Relaxed structures: amorphous SiO2/HfO2 with an oxide layer of 50% Ba and 50% U

Each slab has the added oxide between SiO2 below and HfO2 above. Learned potentials melted, quenched and relaxed it. DFT then relaxed only its middle, for up to 12 steps.

A slab (Ba4Hf24O112Si24U4), relaxed in r2SCAN:
168
Lattice="10.5 0 0 0 10.5 0 0 0 30" pbc="T T F"
O 1.498 8.148 5.106
O 4.139 8.991 5.235
O 9.318 9.075 5.207
O 3.448 6.298 5.525
O 6.758 9.815 5.475
Si 2.994 7.885 5.708
Si 0.307 8.926 5.897
O 0.81 10.486 6
Si 8.231 9.89 6.133
Si 5.265 9.789 6.161
O 5.073 0.924 6.336
O 8.931 0.849 6.525
O 4.364 3.748 6.566
O 0.397 2.699 6.778
Si 3.603 5.219 6.786
Si 0.012 1.104 6.888
Si 4.455 2.186 7.173
O 2.082 4.79 7.217
O 2.825 8.132 7.316
O 10.45 8.149 7.315
O 2.952 1.601 7.371
O 5.263 8.869 7.539
O 8.076 9.159 7.567
Si 1.056 3.74 7.886
O 4.382 6.175 7.894
O 8.307 6.559 7.986
Si 9.045 8.014 8.144
Si 4.171 7.804 8.175
O 0.596 0.721 8.386
O 5.297 2.321 8.572
Si 2.056 1.378 8.704
O 6.665 4.502 8.687
O 10.365 4.466 8.693
O 1.809 2.945 9.075
Si 7.546 5.759 9.155
Si 5.907 3.402 9.632
O 6.498 6.813 9.697
O 9.004 8.321 9.725
O 4.271 8.086 9.771
O 2.622 0.762 10.097
O 9.392 2.64 10.216
Si 9.792 4.201 10.163
O 8.124 0.266 10.253
O 8.525 5.207 10.333
O 4.867 4.22 10.585
O 6.865 2.581 10.683
Si 5.566 7.639 10.68
Si 8.14 9.228 10.755
Si 8.263 1.728 10.927
O 6.586 8.829 11.149
O 2.739 5.681 11.244
O 0.389 4.559 11.264
O 0.947 9.733 11.303
O 0.505 7.204 11.454
Si 1.991 0.428 11.587
Si 4.221 5.211 11.727
Si 1.233 5.814 11.804
O 5.059 6.631 11.837
O 9.011 9.002 12.101
Si 0.137 8.631 12.199
O 1.133 1.627 12.355
O 8.626 1.567 12.49
O 3.189 0.028 12.604
O 4.227 4.465 13.148
O 1.307 5.68 13.425
O 5.577 0.869 13.518
Ba 6.821 3.217 13.644
O 9.575 4.079 13.716
O 0.478 8.686 13.717
Si 4.052 0.654 13.877
U 10.393 1.959 14.01
O 3.342 2.098 14.298
Si 0.239 4.938 14.447
Ba 7.488 9.832 14.374
O 6.637 5.514 14.585
O 5.477 8.051 14.751
Ba 2.491 7.924 14.87
O 1.138 3.688 14.999
O 8.901 1.849 15.112
O 0.704 0.634 15.235
U 3.499 3.898 15.216
O 3.74 10.218 15.174
O 10.386 6.09 15.493
O 8.198 7.65 15.571
O 3.807 5.753 15.716
O 5.418 3.271 15.994
U 6.126 6.71 15.953
Si 9.555 7.253 16.332
O 6.061 0.293 16.532
O 0.047 8.527 16.618
O 2.883 3.479 16.996
Hf 0.872 10.346 17.216
U 4.475 10.183 17.27
O 6.414 5.382 17.443
O 5.922 8.224 17.417
O 2.969 8.763 17.408
O 2.516 0.893 17.625
O 9.209 6.615 17.774
Hf 6.01 3.434 17.916
O 10.144 1.106 17.985
O 4.841 1.712 18.359
Hf 2.837 2.626 18.927
O 7.896 3.643 18.974
O 4.495 4.058 19.06
O 1.266 6.555 19.124
O 0.968 9.241 19.088
O 0.977 3.487 19.223
O 8.185 8.669 19.241
O 4.522 6.792 19.342
Hf 9.996 7.591 19.309
O 4.658 9.428 19.268
Hf 9.446 2.268 19.466
Hf 2.833 7.816 19.511
Hf 6.199 7.985 19.461
O 7.748 1.122 19.779
O 2.55 1.147 20.275
O 6.599 6.248 20.528
Hf 1.109 4.996 20.619
O 9.682 6.057 20.553
Hf 7.97 4.804 20.735
Hf 4.549 5.195 20.738
O 10.027 0.894 20.816
Ba 5.221 1.03 20.819
Hf 8.346 10.023 20.756
Hf 1.233 10.326 20.819
O 2.784 6.208 20.981
O 2.925 3.719 21.064
O 9.704 3.597 21.158
O 9.979 8.815 21.198
O 2.665 8.883 21.189
O 6.513 9.097 21.18
O 6.265 3.726 21.258
O 1.106 4.879 22.859
O 4.606 4.875 22.862
O 8.087 4.878 22.864
O 1.104 10.13 22.864
O 4.589 10.122 22.859
O 8.109 10.124 22.864
O 4.598 2.346 23.045
O 1.099 2.356 23.061
O 8.094 2.352 23.051
O 1.104 7.602 23.051
O 4.602 7.598 23.053
O 8.106 7.602 23.061
Hf 2.852 3.469 23.343
Hf 6.344 3.471 23.346
Hf 9.847 3.467 23.344
Hf 2.853 8.72 23.345
Hf 6.352 8.713 23.343
Hf 9.856 8.721 23.35
Hf 1.1 0.883 24.448
Hf 4.596 0.882 24.44
Hf 8.097 0.885 24.442
Hf 1.104 6.135 24.442
Hf 4.601 6.131 24.446
Hf 8.101 6.131 24.448
O 2.854 4.842 24.814
O 6.346 4.839 24.825
O 9.849 4.842 24.81
O 2.848 10.091 24.82
O 6.347 10.091 24.806
O 9.854 10.093 24.822
O 2.854 2.034 24.871
O 6.344 2.032 24.871
O 9.842 2.032 24.87
O 2.851 7.284 24.872
O 6.351 7.281 24.873
O 9.856 7.281 24.873

A slab (Ba4Hf24O112Si24U4), relaxed in r2SCAN:
168
Lattice="10.5 0 0 0 10.5 0 0 0 30" pbc="T T F"
O 9.98 6.447 5.058
O 8.835 9.25 5.079
O 1.002 4.284 5.404
O 8.344 1.584 5.485
Si 9.176 7.733 5.696
O 3.7 4.014 5.822
O 8.813 4.104 5.8
O 4.013 0.08 5.86
O 2.123 1.965 5.925
Si 10.143 5.045 5.898
O 7.734 7.048 5.889
O 5.351 8.254 5.852
Si 8.335 0.041 6.008
O 6.27 3.27 6.07
Si 2.203 3.553 6.23
Si 7.845 2.907 6.321
O 1.362 9.98 6.284
O 6.756 10.362 6.347
O 5.545 5.747 6.44
Si 2.582 0.539 6.512
Si 5.262 9.753 6.476
Si 5.084 4.227 6.638
Si 6.294 7.138 6.569
O 10.095 8.07 6.993
O 9.394 0.018 7.263
Si 0.196 9.522 7.349
O 10.331 5.324 7.501
O 1.98 3.914 7.818
O 7.871 2.614 7.936
O 2.798 0.661 8.111
O 6.611 7.559 8.117
O 4.989 9.603 8.063
O 4.756 4.007 8.207
Si 0.583 4.335 8.547
O 10.26 2.956 8.72
O 0.914 9.46 8.797
Si 6.141 8.852 8.987
Si 8.697 2.941 9.268
O 3.876 6.463 9.311
Si 4.766 5.09 9.399
O 7.397 9.789 9.45
Si 2.401 10.31 9.528
O 6.288 5.489 9.605
O 8.502 4.331 10.059
O 0.896 4.772 10.097
O 2.762 8.717 10.138
O 8.032 1.825 10.208
O 3.879 0.434 10.266
O 5.403 8.389 10.338
Si 3.957 7.663 10.454
O 1.349 0.558 10.603
O 4.154 4.292 10.643
Si 7.554 5.561 10.617
O 8.389 6.891 10.624
Si 7.743 0.326 10.654
Ba 0.167 7.524 10.706
O 9.227 10.499 11.35
O 10.34 2.545 11.485
O 6.375 0.365 11.581
Si 4.747 0.626 11.574
Si 0.121 0.916 11.589
Si 0.727 3.939 11.569
O 3.95 7.002 11.936
O 2.185 3.211 12.024
Si 3.773 3.579 11.979
O 6.808 5.266 12.067
O 4.537 2.17 12.153
O 0.356 5.066 12.601
O 4.034 10.35 12.842
O 0.646 0.517 13.08
O 4.071 4.464 13.304
U 5.415 6.13 13.367
O 6.383 7.707 13.504
U 2.612 1.188 13.872
O 6.198 4.861 14.817
O 1.511 2.303 14.941
O 4.272 1.784 15.018
Ba 5.333 9.624 15.012
Ba 1.045 4.945 15.114
O 2.483 10.207 15.07
O 4.352 6.977 15.175
O 6.862 2.383 15.812
U 5.299 3.411 16.047
Ba 10.465 0.113 16.089
O 3.626 4.402 16.227
O 9.256 4.941 16.429
O 7.548 10.15 16.675
O 2.076 7.071 16.837
O 9.281 2.149 16.911
O 7.503 7.161 16.855
O 9.976 7.412 17.031
U 4.101 6.497 17.144
Si 8.767 6.253 17.234
O 5.582 5.28 17.465
O 5.032 8.423 17.481
Hf 7.528 1.435 17.678
O 1.125 4.473 17.815
Si 0.891 7.68 17.806
O 5.627 2.309 17.975
Hf 6.907 8.696 17.985
O 1.153 9.249 18.027
Hf 9.796 3.714 18.117
O 8.571 5.487 18.703
O 3.597 0.802 19.06
O 0.448 1.256 19.1
O 3.563 6.496 19.115
O 8.381 2.505 19.192
O 0.713 6.876 19.195
O 7.206 10.412 19.217
Hf 1.949 10.499 19.597
Hf 1.832 5.019 19.705
O 7.279 7.756 19.717
Hf 4.593 2.361 19.825
O 3.155 3.645 19.962
O 0.233 3.894 20.112
O 6.092 3.895 20.14
Hf 7.369 5.67 20.547
O 2.144 8.789 20.681
O 9.365 9.143 20.779
Hf 0.057 2.07 20.88
Hf 7.374 2.595 21.001
Hf 3.944 7.641 20.998
Hf 0.152 7.728 21.026
O 5.308 9.018 20.964
Hf 7.33 9.426 20.98
O 5.656 1.384 21.263
O 8.427 4.156 21.312
O 1.724 1.06 21.351
O 8.838 1.127 21.449
O 1.967 6.247 21.397
O 5.511 6.32 21.389
O 9.059 6.547 21.419
O 0.218 2.414 23.055
O 3.716 2.413 23.058
O 7.221 2.417 23.06
O 0.222 7.663 23.067
O 3.731 7.666 23.066
O 7.227 7.668 23.07
O 0.223 10.389 23.249
O 0.223 5.142 23.253
O 3.722 5.143 23.253
O 7.222 5.144 23.26
O 3.722 10.39 23.255
O 7.223 10.394 23.262
Hf 1.971 1.008 23.54
Hf 5.471 1.008 23.546
Hf 8.974 1.009 23.543
Hf 1.973 6.259 23.548
Hf 5.474 6.26 23.552
Hf 8.974 6.262 23.553
Hf 0.22 3.672 24.638
Hf 3.719 3.673 24.639
Hf 7.221 3.674 24.644
Hf 0.225 8.927 24.645
Hf 3.724 8.925 24.647
Hf 7.224 8.926 24.651
O 1.969 2.383 25.008
O 5.47 2.383 25.013
O 8.971 2.385 25.012
O 1.976 7.634 25.017
O 5.474 7.636 25.022
O 8.974 7.635 25.025
O 1.971 4.823 25.069
O 5.468 4.822 25.075
O 8.973 4.824 25.073
O 1.971 10.076 25.071
O 5.471 10.076 25.076
O 8.977 10.077 25.072

A slab (Ba4Hf24O112Si24U4), relaxed in r2SCAN:
168
Lattice="10.5 0 0 0 10.5 0 0 0 30" pbc="T T F"
O 6.786 10.088 5.163
O 1.712 0.873 5.292
O 9.535 0.22 5.369
O 4.285 0.281 5.357
O 4.627 8.132 5.423
O 7.779 2.079 5.723
O 3.583 2.873 5.715
O 4.343 5.45 5.67
O 2.183 6.984 5.738
Si 5.308 9.598 5.774
Si 8.001 0.454 5.901
Si 3.167 1.306 5.924
O 9.868 6.897 6.048
Si 0.483 0.132 6.103
Si 3.774 6.914 6.134
O 8.024 4.979 6.314
O 0.832 9.074 6.377
Si 4.42 4.039 6.498
Si 0.841 7.464 6.526
Si 7.532 3.424 6.646
O 5.934 3.531 6.705
Si 8.569 6.41 6.937
O 7.524 7.674 7.179
O 5.565 9.463 7.371
O 7.997 10.326 7.431
O 3.092 1.121 7.529
O 0.487 0.898 7.55
O 3.866 6.94 7.779
Si 7.041 9.083 7.933
O 8.294 2.97 7.998
O 3.903 4.361 8.012
O 1.005 6.893 8.05
O 9.058 6.115 8.447
Si 1.804 0.98 8.495
O 0.051 4.146 8.627
Si 3.947 5.738 8.885
Si 0.068 5.776 8.887
O 2.146 10.053 9.237
Si 9.266 3.31 9.256
O 7.103 9.187 9.497
O 1.886 2.046 9.701
O 5.342 6.033 9.706
Ba 4.865 0.982 9.888
O 5.892 3.076 9.891
O 9.875 2.004 10.037
O 2.763 5.877 9.972
O 8.352 4.03 10.383
O 0.249 5.859 10.466
O 1.244 8.068 10.718
Si 1.835 9.527 10.763
Si 0.743 1.815 10.903
Si 6.924 3.495 11.006
Si 1.628 6.495 11.05
Si 7.133 8.927 11.099
Si 5.918 6.283 11.218
O 7.202 7.312 11.232
O 0.904 0.224 11.371
O 5.648 9.421 11.521
O 3.21 9.4 11.605
O 6.316 4.829 11.842
O 8.11 10.013 11.765
O 7.234 2.143 11.916
O 4.733 7.072 12.074
O 1.018 2.661 12.207
O 4.423 1.743 12.397
Si 4.461 8.671 12.374
O 1.964 6.193 12.535
Si 7.864 0.865 12.735
O 9.263 1.268 13.352
Ba 3.42 4.555 13.6
O 6.771 0.393 13.866
O 4.494 9.233 13.869
Hf 0.633 1.609 13.987
U 4.584 1.146 14.146
O 6.868 7.772 14.056
O 2.649 1.84 14.437
O 5.655 3.022 14.814
O 0.647 10.355 14.993
O 4.823 6.255 15.055
U 6.574 8.982 15.349
O 8.745 9.029 15.35
O 0.222 2.8 15.426
O 8.171 3.948 15.794
O 4.539 0.551 15.872
Si 6.678 3.28 16.039
Si 10.052 9.719 16.023
Ba 9.134 6.385 16.244
O 3.115 4.738 16.328
O 7.216 1.898 16.739
Hf 9.335 2.521 16.837
O 2.775 7.528 16.843
O 0.213 8.434 16.786
O 6.671 10.059 16.814
O 9.646 0.544 16.934
U 4.397 6.046 16.869
O 6.299 7.548 16.994
O 5.981 4.252 17.165
Ba 2.175 1.032 17.313
O 0.274 3.01 18.232
O 0.396 6.044 18.423
U 1.61 7.954 18.481
Hf 7.139 0.793 18.645
O 3.212 9.32 18.557
O 8.304 2.768 18.727
O 3.02 2.976 18.676
O 8.118 6.071 18.731
O 3.006 5.977 18.756
O 8.317 9.451 18.803
O 0.753 9.704 18.848
O 5.591 6.084 18.855
Hf 1.599 4.388 19.02
Hf 6.855 7.934 19.147
Hf 6.772 4.296 19.191
O 5.818 2.249 19.277
O 5.831 9.911 19.299
Hf 9.496 6.127 20.238
Hf 9.598 2.608 20.324
Hf 4.121 2.687 20.288
O 0.132 7.826 20.26
Hf 4.133 9.491 20.306
Hf 9.699 9.734 20.271
Hf 4.231 6.125 20.396
O 0.169 1.003 20.472
O 0.18 4.388 20.481
O 8.116 0.89 20.59
O 5.356 4.369 20.602
O 5.4 7.825 20.568
O 3.35 0.847 20.705
O 2.857 7.829 20.708
O 2.814 4.394 20.784
O 8.111 4.379 20.764
O 8.108 7.738 20.766
O 4.038 2.612 22.421
O 9.289 2.608 22.417
O 4.038 6.111 22.419
O 9.287 6.107 22.418
O 4.038 9.609 22.42
O 9.287 9.607 22.418
O 1.509 2.608 22.616
O 6.76 2.607 22.615
O 1.51 6.11 22.614
O 6.759 6.107 22.613
O 1.51 9.61 22.615
O 6.758 9.608 22.613
Hf 2.622 0.859 22.904
Hf 7.872 0.858 22.9
Hf 2.622 4.361 22.904
Hf 7.873 4.358 22.9
Hf 2.624 7.86 22.903
Hf 7.872 7.858 22.9
Hf 0.035 2.607 24.003
Hf 5.287 2.608 24.005
Hf 0.035 6.107 24.003
Hf 5.286 6.107 24.004
Hf 0.036 9.607 24.004
Hf 5.286 9.607 24.005
O 1.18 0.857 24.427
O 3.988 0.861 24.378
O 6.431 0.857 24.426
O 9.238 0.861 24.375
O 1.179 4.358 24.426
O 3.988 4.364 24.379
O 6.431 4.357 24.425
O 9.238 4.359 24.376
O 1.18 7.858 24.427
O 3.989 7.861 24.379
O 6.432 7.857 24.423
O 9.238 7.859 24.375

A slab (Ba4Hf24O112Si24U4), relaxed in r2SCAN:
168
Lattice="10.5 0 0 0 10.5 0 0 0 30" pbc="T T F"
O 10.209 9.089 5.327
O 7.659 10.104 5.318
O 9.969 1.146 5.415
O 5.818 1.536 5.432
O 5.078 9.391 5.392
O 4.571 6.675 5.508
O 2.568 8.235 5.528
O 1.618 2.688 5.678
Si 9.177 10.267 5.848
Si 6.171 0 5.893
O 4.926 4.071 5.879
O 2.42 5.132 5.919
Si 4.148 8.184 5.982
Si 1.2 8.951 6.042
O 7.561 3.459 6.067
O 1.77 10.483 6.053
Si 0.911 1.338 6.184
Si 6.017 2.934 6.271
Si 4.015 5.354 6.296
Si 1.333 4.062 6.512
O 10.188 4.301 6.519
Si 8.727 3.839 7.156
O 0.701 8.116 7.346
O 6.209 0.022 7.523
O 9.097 10.41 7.488
O 4.386 8.223 7.604
O 0.667 1.459 7.783
O 5.759 2.565 7.842
O 4.184 5.686 7.905
O 1.819 3.884 8.034
O 8.077 5.046 8.017
O 8.884 2.545 8.13
Si 9.695 1.157 8.374
Si 5.887 1.155 8.633
Si 4.749 7.035 8.665
O 1.882 6.41 8.875
O 6.361 6.863 8.875
Si 0.97 7.788 8.88
O 4.272 0.904 9.026
Si 1.6 4.882 9.322
Si 7.38 5.67 9.346
O 2.074 8.874 9.459
O 9.866 0.655 9.889
O 6.788 0.923 9.882
O 10.293 7.612 9.869
O 0.127 5.007 10.024
O 4.277 7.568 10.137
O 8.306 6.632 10.22
Si 3.671 1.034 10.491
O 2.644 4.34 10.454
O 6.829 4.627 10.483
Ba 6.852 9.1 10.648
O 2.126 1.639 10.708
Si 3.104 8.607 10.668
Si 9.794 6.245 10.823
O 3.792 10.02 11.163
O 4.272 2.317 11.367
Si 2.748 3.024 11.414
Si 9.971 10.497 11.366
O 0.881 9.703 11.693
O 8.001 2.706 11.824
O 8.852 9.484 11.76
Si 7.64 4.263 11.889
O 9.038 5.109 11.944
O 2.509 7.853 11.991
O 0.092 6.93 12.135
O 10.06 1.229 12.479
Si 0.959 8.264 12.477
O 2.297 3.417 12.89
Si 8.67 1.889 13.031
O 6.818 4.517 13.25
O 7.612 0.814 13.616
Ba 4.446 5.099 13.649
Ba 0.343 4.991 13.896
Ba 1.884 0.747 14.004
O 0.819 8.527 14.028
O 9.083 2.921 14.212
O 7.066 8.783 14.242
O 4.438 2.156 14.416
Hf 7.596 3.884 15.316
O 9.557 10.247 15.333
O 8.713 5.469 15.427
U 7.546 10.131 15.369
O 4.321 7.007 15.808
O 5.645 4.331 15.874
O 6.96 1.847 16.047
O 2.277 9.233 16.03
Hf 0.311 8.679 16.08
U 4.706 2.137 16.248
O 2.413 1.867 16.267
O 0.405 6.729 16.253
O 4.631 0.123 16.389
O 0.563 3.899 16.411
O 3.21 4.168 16.668
O 8.616 8.232 16.705
O 6.135 8.715 16.758
Si 1.898 3.213 17.003
Hf 3.823 8.693 16.982
Hf 9.788 5.332 17.147
Hf 4.554 5.626 17.183
O 8.321 3.732 17.254
O 7.899 0.007 17.656
O 0.355 9.479 17.937
O 3.154 6.903 18.032
O 5.371 2.49 18.129
Hf 7.84 1.941 18.232
O 6.053 6.585 18.239
U 7.418 8.398 18.249
O 1.762 2.96 18.578
O 8.581 6.29 18.554
O 0.63 5.912 18.865
O 2.956 9.45 18.972
O 9.583 1.968 19.097
O 5.871 9.327 19.23
O 4.258 4.861 19.389
Hf 0.992 9.51 19.716
Hf 2.559 6.111 19.79
O 6.956 1.675 20.034
O 9.603 8.302 19.973
Hf 0.579 2.702 20.128
Hf 5.286 2.669 20.194
Hf 5.738 6.121 20.215
U 9.649 6.379 20.328
Hf 4.353 9.55 20.418
O 9.558 4.497 20.464
O 4.168 7.406 20.528
O 1.317 0.837 20.607
O 4.273 1.015 20.584
O 7.225 7.465 20.627
O 6.556 4.342 20.711
O 1.543 7.722 20.668
O 1.779 4.412 20.756
O 0.364 2.589 22.314
O 5.615 2.591 22.318
O 0.369 6.092 22.316
O 5.618 6.09 22.317
O 0.367 9.594 22.317
O 5.618 9.593 22.318
O 2.893 2.591 22.516
O 8.143 2.59 22.513
O 2.897 6.089 22.514
O 8.146 6.091 22.511
O 2.896 9.591 22.514
O 8.145 9.591 22.52
Hf 1.782 0.84 22.799
Hf 7.032 0.841 22.803
Hf 1.782 4.341 22.801
Hf 7.032 4.34 22.8
Hf 1.784 7.84 22.8
Hf 7.033 7.84 22.802
Hf 4.368 2.59 23.905
Hf 9.619 2.589 23.901
Hf 4.37 6.089 23.904
Hf 9.619 6.089 23.902
Hf 4.37 9.591 23.903
Hf 9.622 9.589 23.905
O 0.417 0.841 24.273
O 3.224 0.841 24.327
O 5.666 0.842 24.276
O 8.476 0.842 24.329
O 0.415 4.34 24.271
O 3.223 4.341 24.329
O 5.665 4.339 24.274
O 8.474 4.34 24.324
O 0.417 7.842 24.273
O 3.226 7.841 24.326
O 5.666 7.839 24.274
O 8.475 7.838 24.328

A slab (Ba4Hf24O112Si24U4), relaxed in r2SCAN:
168
Lattice="10.5 0 0 0 10.5 0 0 0 31" pbc="T T F"
O 7.376 3.233 5.394
O 6.539 0.26 5.802
Si 7.037 1.801 6.179
O 9.09 5.178 6.294
O 6.461 5.6 6.348
Si 7.638 4.477 6.435
O 8.537 1.467 6.707
O 4.227 7.091 6.808
O 10.352 9.984 6.764
O 5.668 2.308 6.919
O 6.605 8.215 6.867
O 0.634 2.072 6.987
O 10.481 7.232 7.022
Si 6.073 9.755 7.019
Si 5.798 6.813 7.177
O 4.453 9.65 7.156
Si 9.944 0.983 7.294
O 2.06 8.692 7.289
O 3.15 3.108 7.384
O 0.946 4.693 7.396
Si 10.15 5.696 7.42
Si 0.469 8.68 7.54
Si 3.575 8.362 7.626
Si 1.544 3.213 7.725
O 7.687 3.846 7.933
Si 4.573 2.698 8.045
O 6.627 10.364 8.434
O 5.784 6.479 8.784
O 9.738 0.863 8.894
O 9.519 5.755 8.913
O 4.537 1.378 9.001
O 5.279 3.87 8.96
O 0.088 8.867 9.121
O 3.736 7.984 9.215
O 1.504 2.949 9.313
Si 6.876 3.673 9.318
Si 5.978 0.838 9.566
O 6.99 2.13 9.778
Si 5.12 7.423 9.935
Si 10.236 10.231 9.908
O 6.395 8.442 10.192
O 7.475 4.743 10.367
Si 8.826 5.676 10.364
O 1.14 0.325 10.464
Si 1.56 1.962 10.678
O 8.953 9.729 10.807
O 8.515 7.159 10.963
O 5.836 0.38 11.099
Si 7.778 8.596 11.059
O 4.666 6.781 11.342
O 2.934 2.162 11.409
O 9.866 5.001 11.367
O 0.261 2.265 11.658
O 7.21 9.08 12.507
O 4.512 9.154 12.451
Si 5.861 10.021 12.483
Si 4.236 7.571 12.758
Ba 4.632 2.9 12.96
Si 9.962 4.845 12.976
Si 0.014 2.068 13.243
O 1.093 4.927 13.239
O 2.767 7.348 13.258
Ba 0.437 7.979 13.363
O 9.464 3.341 13.509
O 5.887 0.545 13.733
O 9.979 0.651 13.819
O 9.244 5.977 13.8
O 5.427 7.181 13.806
O 1.393 2.475 14.041
Si 1.617 4.032 14.493
O 3.184 4.179 14.818
O 5.845 4.75 14.846
Si 5.73 6.341 15.136
O 7.797 1.333 15.82
Ba 8.275 4.278 15.82
O 0.731 4.45 15.776
O 0.499 9.275 15.772
O 7.13 6.782 15.851
U 9.64 0.136 16.001
U 6.041 0.391 15.97
O 5.082 2.453 15.973
O 4.528 9.814 15.972
O 4.494 6.42 16.194
O 10.464 1.964 16.34
O 7.836 9.149 16.471
U 4.317 4.214 16.684
Si 7.696 7.629 17.166
O 2.612 2.542 17.293
Ba 2.914 8.193 17.298
U 0.962 3.376 17.651
O 5.919 4.641 17.72
O 2.674 5.116 17.661
O 9.076 6.907 17.699
O 9.645 0.151 17.925
O 6.023 0.6 17.887
O 9.743 4.16 17.976
O 6.662 7.425 18.386
O 0.855 1.969 19.428
Hf 9.706 5.922 19.395
O 1.005 7.111 19.42
O 4.156 7.089 19.455
O 3.995 9.754 19.497
O 7.868 1.996 19.593
O 0.954 4.594 19.627
Hf 5.939 5.888 19.603
O 4.325 1.786 19.723
O 4.271 4.567 19.679
O 7.844 5.057 19.707
O 0.904 9.933 19.714
O 7.818 9.941 19.75
Hf 9.516 0.654 19.936
Hf 6.164 0.801 19.927
Hf 2.61 5.866 19.988
Hf 2.589 0.677 20.062
O 9.365 7.434 20.762
Hf 4.288 8.511 21.046
Hf 7.861 3.46 21.088
O 6.136 7.398 21.059
Hf 0.786 8.476 21.056
Hf 4.371 3.24 21.185
Hf 0.785 3.28 21.215
Hf 7.748 8.591 21.182
O 2.518 2.145 21.45
O 9.612 2.139 21.368
O 6.161 2.214 21.406
O 2.551 7.395 21.394
O 6.056 4.701 21.525
O 9.653 4.694 21.522
O 5.958 9.934 21.536
O 2.56 4.673 21.633
O 2.6 9.92 21.638
O 9.598 9.867 21.599
O 7.82 3.531 23.249
O 4.326 8.778 23.25
O 0.823 3.526 23.255
O 4.317 3.527 23.253
O 0.818 8.777 23.251
O 7.816 8.779 23.252
O 4.323 0.802 23.445
O 7.821 0.807 23.436
O 0.823 6.052 23.447
O 4.32 6.054 23.443
O 7.82 6.055 23.444
O 0.819 0.802 23.451
Hf 2.571 4.937 23.739
Hf 6.069 4.939 23.734
Hf 9.57 4.941 23.734
Hf 2.57 10.19 23.734
Hf 6.072 10.187 23.734
Hf 9.568 10.189 23.735
Hf 0.82 2.275 24.839
Hf 4.322 2.272 24.836
Hf 7.82 2.273 24.831
Hf 0.82 7.523 24.835
Hf 4.322 7.523 24.834
Hf 7.819 7.524 24.835
O 2.57 3.565 25.213
O 6.069 3.564 25.204
O 9.569 3.567 25.206
O 2.57 8.816 25.203
O 6.069 8.816 25.21
O 9.565 8.817 25.207
O 2.572 1.124 25.262
O 6.075 1.122 25.259
O 9.565 1.125 25.262
O 2.572 6.376 25.262
O 6.069 6.373 25.261
O 9.57 6.375 25.26
